Relaxed structures: Pm-3m Ba3SnO(100) on Fm-3m NaCl(100)

1 cell of Ba3SnO(100) on 2 of NaCl(100), with [001] along [001]; the film is strained by +2.1% and +2.1% in the plane and −1.2% along its normal. The learned potential PET-MAD placed the film on the substrate, for up to three pairs of terminations. DFT then relaxed up to 6 Å on each side of the interface, with the rest of the substrate held and the rest of the film rigid, and the same atoms of each slab alone.

The interface (9 Ba, 14 Cl, 14 Na, 3 O and 3 Sn atoms), relaxed in r2SCAN+rVV10:
43
Lattice="3.9255 3.9255 0 -3.9255 3.9255 0 0 0 48" pbc="T T F"
Cl -1.96 1.96 7.344
Cl -1.96 5.886 7.344
Na -3.922 3.925 7.45
Na 0.003 3.925 7.45
Na -1.952 1.968 10.157
Cl -3.923 3.925 10.189
Cl 0.002 3.925 10.189
Na -1.952 5.893 10.157
Na 0 0 12.956
Cl -1.963 1.963 12.956
Cl 1.963 1.963 12.956
Na 0 3.926 12.956
Cl 0 0 15.732
Na -1.963 1.963 15.732
Na 1.963 1.963 15.732
Cl 0 3.926 15.732
Na 0 0 18.507
Cl -1.963 1.963 18.507
Cl 1.963 1.963 18.507
Na 0 3.926 18.507
Na -1.958 1.963 21.277
Cl 0.004 3.925 21.267
Na -1.958 5.888 21.277
Cl -3.921 3.925 21.355
Na 0.008 3.925 23.969
Cl -1.954 1.962 24.071
Cl -1.955 5.887 24.07
Na -3.917 3.924 24.495
O -3.914 3.922 27.095
Ba -1.951 1.963 27.189
Ba -1.949 5.888 27.188
Ba -3.913 3.926 29.847
Sn 0.015 3.925 29.782
Ba -1.947 1.963 32.51
O -3.91 3.925 32.51
Ba -1.945 5.885 32.51
Ba -3.911 3.925 35.197
Sn 0.017 3.924 35.197
Ba -1.945 5.889 37.85
Ba -1.941 1.967 37.852
O -3.912 3.933 37.993
Sn 0.016 3.929 40.175
Ba -3.91 3.925 40.658

The strained slab of Pm-3m Ba3SnO(100) alone (9 Ba, 3 O and 3 Sn atoms), relaxed in r2SCAN+rVV10:
15
Lattice="3.9255 3.9255 0 -3.9255 3.9255 0 0 0 26.88" pbc="T T F"
Ba -1.96 1.991 6.624
Ba -1.908 5.912 6.637
O 0.039 7.732 6.827
Sn 0.033 3.916 9.23
Ba -3.897 3.947 9.371
Ba -1.933 1.966 12.058
O -3.895 3.929 12.058
Ba -1.931 5.889 12.058
Ba -3.896 3.929 14.745
Sn 0.032 3.928 14.745
Ba -1.926 1.971 17.4
Ba -1.93 5.893 17.398
O -3.897 3.937 17.541
Sn 0.031 3.933 19.723
Ba -3.896 3.928 20.206

The interface (9 Ba, 14 Cl, 14 Na, 3 O and 3 Sn atoms), relaxed in r2SCAN+rVV10:
43
Lattice="3.9255 3.9255 0 -3.9255 3.9255 0 0 0 48" pbc="T T F"
Cl -1.96 1.96 7.402
Cl -1.96 5.886 7.402
Na -3.922 3.925 7.508
Na 0.003 3.925 7.508
Na -1.952 1.968 10.216
Cl -3.923 3.925 10.247
Cl 0.002 3.925 10.247
Na -1.952 5.893 10.216
Na 0 0 13.014
Cl -1.963 1.963 13.014
Cl 1.963 1.963 13.014
Na 0 3.926 13.014
Cl 0 0 15.79
Na -1.963 1.963 15.79
Na 1.963 1.963 15.79
Cl 0 3.926 15.79
Na 0 0 18.566
Cl -1.963 1.963 18.566
Cl 1.963 1.963 18.566
Na 0 3.926 18.566
Na -1.959 2.016 21.346
Na -1.96 5.819 21.345
Cl 0.059 3.918 21.358
Cl 3.872 3.916 21.368
Na 0.252 3.913 24.101
Na 3.695 3.906 24.132
Cl -1.957 5.669 24.145
Cl -1.944 2.147 24.153
Ba -1.926 3.863 27.096
Sn 2.014 3.863 27.635
O -1.918 3.857 29.837
Ba 0.048 1.9 29.872
Ba 0.048 5.821 29.871
Ba -1.919 3.857 32.56
Sn 2.009 3.856 32.561
Ba 0.045 1.894 35.246
O -1.918 3.857 35.247
Ba 0.047 5.817 35.246
Ba -1.925 3.852 37.943
Sn 2.011 3.854 38.137
O -1.905 3.856 40.477
Ba 0.044 1.89 40.626
Ba 0.044 5.804 40.63

The strained slab of Pm-3m Ba3SnO(100) alone (9 Ba, 3 O and 3 Sn atoms), relaxed in r2SCAN+rVV10:
15
Lattice="3.9255 3.9255 0 -3.9255 3.9255 0 0 0 26.88" pbc="T T F"
Ba -1.894 3.83 6.707
Sn 2.032 3.83 7.216
O -1.894 3.83 9.381
Ba 0.069 1.869 9.453
Ba 0.07 5.794 9.453
Ba -1.895 3.831 12.148
Sn 2.034 3.83 12.148
Ba 0.069 1.869 14.834
O -1.894 3.831 14.834
Ba 0.071 5.791 14.834
Ba -1.901 3.826 17.53
Sn 2.035 3.828 17.724
O -1.881 3.83 20.064
Ba 0.068 1.864 20.213
Ba 0.069 5.779 20.218
